Relaxed surfaces of SbZrSn (Pnma)

Miller indices refer to the conventional cell with roughly a = 7.4 Å, b = 4.0 Å, c = 9.6 Å. A slab's termination, or an adsorbate's site, needn't be the most stable one. Unless it was free, the lattice is the bulk crystal's, which may come from another functional.

A (001) slab with H added as an adsorbate (HSb8Sn8Zr8), relaxed in RPBE with the first 14 atoms held:
25
Lattice="-7.9846 0 0 -3.9923 -7.4193 0 0 0 24.1299" pbc="T T F"
Sn -7.332 -4.209 6.498
Sn -3.34 -4.209 6.498
Sb -11.324 -7.093 7.236
Sb -7.332 -7.093 7.236
Zr -5.336 -1.926 7.594
Zr -1.343 -1.926 7.594
Zr -9.328 -5.573 8.958
Zr -5.336 -5.573 8.958
Sb -7.332 -3.253 9.41
Sb -3.34 -3.253 9.41
Sn -5.336 -0.966 10.434
Sn -1.343 -0.966 10.434
Sn -11.324 -6.415 11.218
Sn -7.332 -6.415 11.218
Sb -9.296 -4.18 12.198
Sb -5.367 -4.18 12.198
Zr -7.332 -1.853 12.616
Zr -3.34 -1.893 12.687
Zr -7.332 -5.492 14.044
Zr -3.34 -5.301 14.024
H -3.34 -3.27 14.31
Sb -5.378 -0.297 14.334
Sb -1.301 -0.297 14.334
Sn -8.913 -3.08 15.408
Sn -5.751 -3.08 15.408
